Relaxed structures: P63/mmc CuS(0001) on P213 CoSi(100)

5 cells of CuS(0001) on 3 of CoSi(100), with [1-100] along [011]; the film is strained by −1.1% and −4.9% in the plane and +1.5% along its normal. The learned potential PET-MAD placed the film on the substrate, for up to three pairs of terminations. DFT then relaxed up to 6 Å on each side of the interface, with the rest of the substrate held and the rest of the film rigid, and the same atoms of each slab alone.

The interface (36 Co, 30 Cu, 30 S and 36 Si atoms), relaxed in r2SCAN+rVV10:
132
Lattice="4.3759 4.3759 0 -8.7518 4.3759 0 0 0 40.96" pbc="T T F"
Co 0.474 1.757 6.636
Si -1.705 2.561 6.569
Co -3.902 6.132 6.636
Co 0.474 6.132 6.636
Si -6.081 6.937 6.569
Si -1.705 6.937 6.569
Si -3.958 3.941 7.212
Si 0.418 3.941 7.212
Si -3.958 8.317 7.212
Co -6.108 4.793 7.445
Co -1.732 4.793 7.445
Co 2.644 4.793 7.445
Si -0.408 1.772 8.711
Co -2.637 2.651 8.724
Co 1.739 2.651 8.724
Si -4.784 6.148 8.711
Si -0.408 6.148 8.711
Co -2.637 7.027 8.724
Si -6.983 4.781 9.526
Si -2.607 4.781 9.526
Si 1.769 4.781 9.526
Co -4.836 3.902 9.605
Co -0.46 3.902 9.605
Co -4.836 8.278 9.605
Co 0.455 1.722 10.858
Si -1.78 2.591 10.898
Co -3.921 6.098 10.858
Co 0.455 6.098 10.858
Si -6.156 6.967 10.898
Si -1.78 6.967 10.898
Si -3.966 3.966 11.713
Si 0.41 3.966 11.713
Si -3.966 8.342 11.713
Co -6.108 4.831 11.758
Co -1.732 4.832 11.758
Co 2.644 4.832 11.758
Co -2.644 2.644 13.035
Co 1.732 2.644 13.035
Co -2.644 7.019 13.035
Si -0.41 1.778 13.081
Si -4.786 6.154 13.081
Si -0.41 6.154 13.081
Co -4.824 3.913 13.947
Co -0.457 3.919 13.947
Si -6.968 4.78 13.889
Si -2.598 4.785 13.895
Si 1.779 4.783 13.889
Co -4.821 8.294 13.939
Co 0.467 1.723 15.216
Co -3.909 6.086 15.233
Co 0.452 6.083 15.233
Si -1.779 2.59 15.265
Si -6.131 6.968 15.26
Si -1.771 6.968 15.288
Si -3.975 3.944 16.101
Si 0.395 3.956 16.089
Co -6.103 4.833 16.09
Co -1.739 4.822 16.137
Co 2.648 4.822 16.095
Si -3.964 8.329 16.087
Co -2.653 2.576 17.386
Co 1.74 2.644 17.375
Co -2.672 7.005 17.413
Si -0.392 1.765 17.458
Si -0.459 6.116 17.591
Si -4.8 6.155 17.616
Co -4.877 3.91 18.216
Si -2.695 4.753 18.223
Si 1.694 4.791 18.192
Si -7.005 4.868 18.165
Co -0.473 3.876 18.302
Co 3.906 4.025 18.321
Cu -1.253 1.704 19.785
Cu 2.472 2.536 19.804
Cu -2.798 7.896 20.008
Cu -0.096 5.515 20.066
Cu -3.703 4.556 20.282
S 0.364 3.285 20.368
S 3.863 4.117 20.711
S -3.029 2.517 21.002
S -5.747 5.023 20.962
S -2.17 5.968 20.978
S 0.262 3.291 22.821
S 3.787 4.195 22.963
S -3.131 2.409 23.079
S -5.829 5.088 23.078
S -2.287 5.965 23.069
Cu 0.854 1.336 23.689
Cu 1.74 4.676 23.695
Cu -4.321 6.607 23.736
Cu -5.15 3.075 23.751
Cu -1.629 3.933 23.752
S 0.999 1.342 26.066
Cu -1.012 1.957 26.068
Cu 2.489 2.832 26.068
S -5.127 3.093 26.066
Cu -7.138 3.707 26.068
S -1.626 3.968 26.066
Cu -3.637 4.582 26.068
S 1.874 4.843 26.066
Cu -0.137 5.458 26.068
S -4.252 6.593 26.066
Cu 1.025 1.372 28.393
Cu -5.102 3.122 28.393
Cu -1.601 3.998 28.393
Cu 1.9 4.873 28.393
Cu -4.227 6.623 28.393
S -3.086 2.513 29.147
S 0.415 3.388 29.147
S 3.915 4.263 29.147
S -5.712 5.138 29.147
S -2.211 6.014 29.147
S -3.089 2.502 31.234
S 0.411 3.377 31.234
S 3.912 4.253 31.234
S -5.715 5.128 31.234
S -2.214 6.003 31.234
Cu -1.076 1.892 32.022
Cu 2.425 2.767 32.022
Cu -7.202 3.642 32.022
Cu -3.701 4.517 32.022
Cu -0.2 5.392 32.022
S -1.084 1.896 34.289
S 2.417 2.771 34.289
S -7.21 3.647 34.289
S -3.709 4.522 34.289
S -0.209 5.397 34.289
Cu 0.928 1.283 34.46
Cu -5.198 3.033 34.46
Cu -1.697 3.908 34.46
Cu 1.803 4.783 34.46
Cu -4.323 6.534 34.46

The strained slab of P63/mmc CuS(0001) alone (30 Cu and 30 S atoms), relaxed in r2SCAN+rVV10:
60
Lattice="4.3759 4.3759 0 -8.7518 4.3759 0 0 0 28" pbc="T T F"
Cu -1.128 1.83 7.066
Cu 2.374 2.706 7.064
Cu -3.753 4.455 7.064
Cu -0.252 5.332 7.063
Cu -2.878 7.957 7.064
S -3.137 2.448 7.343
S 0.364 3.323 7.337
S 3.864 4.198 7.342
S -5.763 5.073 7.337
S -2.262 5.948 7.336
S -3.152 2.444 9.508
S 0.349 3.319 9.504
S 3.849 4.194 9.507
S -5.778 5.07 9.504
S -2.276 5.945 9.503
Cu 0.963 1.312 10.288
Cu -5.166 3.062 10.288
Cu -1.663 3.938 10.288
Cu 1.836 4.811 10.289
Cu -4.288 6.561 10.288
S 1.018 1.284 12.572
Cu -0.993 1.899 12.574
Cu 2.507 2.774 12.574
S -5.109 3.034 12.572
Cu -7.12 3.649 12.574
S -1.608 3.909 12.572
Cu -3.619 4.524 12.574
S 1.893 4.785 12.572
Cu -0.118 5.399 12.574
S -4.233 6.535 12.572
Cu 1.043 1.314 14.9
Cu -5.083 3.064 14.9
Cu -1.582 3.939 14.9
Cu 1.918 4.814 14.9
Cu -4.208 6.565 14.9
S -3.067 2.454 15.654
S 0.433 3.33 15.654
S 3.934 4.205 15.654
S -5.693 5.08 15.654
S -2.192 5.955 15.654
S -3.071 2.444 17.741
S 0.43 3.319 17.741
S 3.931 4.194 17.741
S -5.696 5.069 17.741
S -2.196 5.944 17.741
Cu -1.057 1.833 18.528
Cu 2.444 2.708 18.528
Cu -3.682 4.459 18.528
Cu -0.182 5.334 18.528
Cu -2.807 7.959 18.528
S -1.065 1.838 20.795
S 2.436 2.713 20.795
S -3.691 4.463 20.795
S -0.19 5.338 20.795
S -2.816 7.964 20.795
Cu 0.947 1.224 20.966
Cu -5.179 2.974 20.966
Cu -1.679 3.85 20.966
Cu 1.822 4.725 20.966
Cu -4.304 6.475 20.966

The interface (36 Co, 30 Cu, 30 S and 36 Si atoms), relaxed in r2SCAN+rVV10:
132
Lattice="4.3759 4.3759 0 -8.7518 4.3759 0 0 0 40.96" pbc="T T F"
Si -1.705 2.561 6.611
Si -6.081 6.937 6.611
Si -1.705 6.937 6.611
Co 0.474 1.757 6.677
Co -3.902 6.132 6.677
Co 0.474 6.132 6.677
Si -3.958 3.941 7.254
Si 0.418 3.941 7.254
Si -3.958 8.317 7.254
Co -6.108 4.793 7.487
Co -1.732 4.793 7.487
Co 2.644 4.793 7.487
Si -0.408 1.772 8.753
Co -2.637 2.651 8.766
Co 1.739 2.651 8.766
Si -4.784 6.148 8.753
Si -0.408 6.148 8.753
Co -2.637 7.027 8.766
Co -4.836 3.902 9.647
Co -0.46 3.902 9.647
Si -6.983 4.781 9.568
Si -2.607 4.781 9.568
Si 1.769 4.781 9.568
Co -4.836 8.278 9.647
Co 0.455 1.722 10.899
Si -1.78 2.591 10.94
Co -3.921 6.098 10.899
Co 0.455 6.098 10.899
Si -6.156 6.967 10.94
Si -1.78 6.967 10.94
Si -3.966 3.966 11.754
Si 0.41 3.966 11.754
Co -6.108 4.831 11.8
Co -1.732 4.832 11.8
Co 2.644 4.832 11.8
Si -3.966 8.342 11.754
Si -0.41 1.778 13.122
Co -2.644 2.644 13.077
Co 1.732 2.644 13.077
Si -4.786 6.154 13.122
Si -0.41 6.154 13.122
Co -2.644 7.019 13.077
Si -6.971 4.778 13.93
Si -2.598 4.786 13.945
Si 1.775 4.788 13.932
Co -4.826 3.917 13.993
Co -0.464 3.92 13.983
Co -4.827 8.296 13.978
Co 0.453 1.714 15.248
Si -1.794 2.602 15.316
Co -3.919 6.087 15.274
Co 0.447 6.093 15.272
Si -6.145 6.966 15.281
Si -1.769 6.964 15.323
Si 0.366 3.971 16.12
Co -6.12 4.841 16.146
Co 2.643 4.824 16.143
Si -3.988 8.33 16.133
Si -3.985 3.962 16.169
Co -1.747 4.833 16.204
Co -2.66 2.619 17.439
Co 1.698 2.643 17.354
Co -2.668 7.011 17.423
Si -0.424 1.787 17.503
Si -4.797 6.187 17.602
Si -0.455 6.16 17.66
Si 1.63 4.79 18.208
Si -7.062 4.892 18.221
Co -0.497 3.925 18.346
Co -4.918 3.992 18.275
Co 3.841 4.016 18.38
Si -2.698 4.796 18.382
Cu -1.379 1.627 19.737
Cu 2.315 2.445 19.769
Cu -2.991 7.703 19.894
Cu -3.872 4.16 20.526
S 0.221 2.984 20.625
Cu -0.394 5.064 20.6
S 3.7 3.97 20.68
S -5.917 4.833 20.746
S -2.434 5.788 20.846
S -3.172 2.146 20.933
Cu 0.214 3.106 22.898
Cu 3.738 3.971 22.955
Cu -5.895 4.837 23.008
Cu -3.239 2.197 23.111
Cu -2.386 5.718 23.078
S 0.838 1.096 23.738
S -5.264 2.828 23.778
S -1.769 3.7 23.782
S 1.719 4.55 23.769
S -4.412 6.335 23.76
S 0.854 1.08 25.861
S -5.273 2.83 25.861
S -1.772 3.705 25.861
S 1.729 4.581 25.861
S -4.398 6.331 25.861
Cu -1.164 1.69 26.616
Cu 2.337 2.566 26.616
Cu -3.789 4.316 26.616
Cu -0.289 5.191 26.616
Cu -2.914 7.817 26.616
S -1.191 1.662 28.942
Cu -3.203 2.276 28.943
S 2.31 2.537 28.942
Cu 0.298 3.151 28.943
Cu 3.798 4.026 28.943
S -3.817 4.287 28.942
Cu -5.829 4.901 28.943
S -0.316 5.163 28.942
Cu -2.328 5.777 28.943
S -2.941 7.788 28.942
Cu -1.168 1.707 31.25
Cu 2.332 2.582 31.25
Cu -3.794 4.332 31.25
Cu -0.293 5.208 31.25
Cu -2.919 7.833 31.25
S 0.845 1.094 31.997
S -5.282 2.844 31.997
S -1.781 3.719 31.997
S 1.72 4.594 31.997
S -4.406 6.345 31.997
S 0.849 1.087 34.184
S -5.278 2.837 34.184
S -1.777 3.712 34.184
S 1.724 4.587 34.184
S -4.403 6.338 34.184
Cu -3.27 2.221 34.479
Cu 0.231 3.096 34.479
Cu 3.732 3.971 34.479
Cu -5.895 4.847 34.479
Cu -2.395 5.722 34.479

The strained slab of P63/mmc CuS(0001) alone (30 Cu and 30 S atoms), relaxed in r2SCAN+rVV10:
60
Lattice="4.3759 4.3759 0 -8.7518 4.3759 0 0 0 28" pbc="T T F"
Cu -1.271 1.591 7.034
Cu 2.23 2.469 7.034
Cu -3.891 4.221 7.039
Cu -0.393 5.093 7.037
Cu -3.018 7.723 7.041
S -3.285 2.204 7.21
S 0.215 3.075 7.211
S 3.718 3.951 7.21
S -5.906 4.83 7.209
S -2.406 5.706 7.209
Cu -3.272 2.216 9.467
Cu 0.229 3.091 9.468
Cu 3.73 3.966 9.467
Cu -5.897 4.841 9.467
Cu -2.396 5.716 9.467
S 0.832 1.076 10.268
S -5.294 2.826 10.269
S -1.793 3.701 10.269
S 1.707 4.577 10.268
S -4.419 6.327 10.268
S 0.837 1.079 12.352
S -5.29 2.829 12.352
S -1.789 3.704 12.352
S 1.712 4.579 12.352
S -4.415 6.33 12.352
Cu -1.181 1.689 13.107
Cu 2.32 2.564 13.107
Cu -3.806 4.315 13.107
Cu -0.306 5.19 13.107
Cu -2.931 7.816 13.107
S -1.208 1.661 15.433
Cu -3.22 2.275 15.434
S 2.293 2.536 15.433
Cu 0.281 3.15 15.434
Cu 3.781 4.025 15.434
S -3.833 4.286 15.433
Cu -5.846 4.9 15.434
S -0.333 5.162 15.433
Cu -2.345 5.775 15.434
S -2.958 7.787 15.433
Cu -1.185 1.706 17.741
Cu 2.315 2.581 17.741
Cu -3.811 4.331 17.741
Cu -0.31 5.206 17.741
Cu -2.936 7.832 17.741
S 0.828 1.092 18.488
S -5.298 2.843 18.488
S -1.798 3.718 18.488
S 1.703 4.593 18.488
S -4.423 6.343 18.488
S 0.832 1.085 20.674
S -5.295 2.836 20.674
S -1.794 3.711 20.674
S 1.707 4.586 20.674
S -4.42 6.337 20.674
Cu -3.287 2.22 20.97
Cu 0.214 3.095 20.97
Cu 3.715 3.97 20.97
Cu -5.912 4.845 20.97
Cu -2.412 5.721 20.97
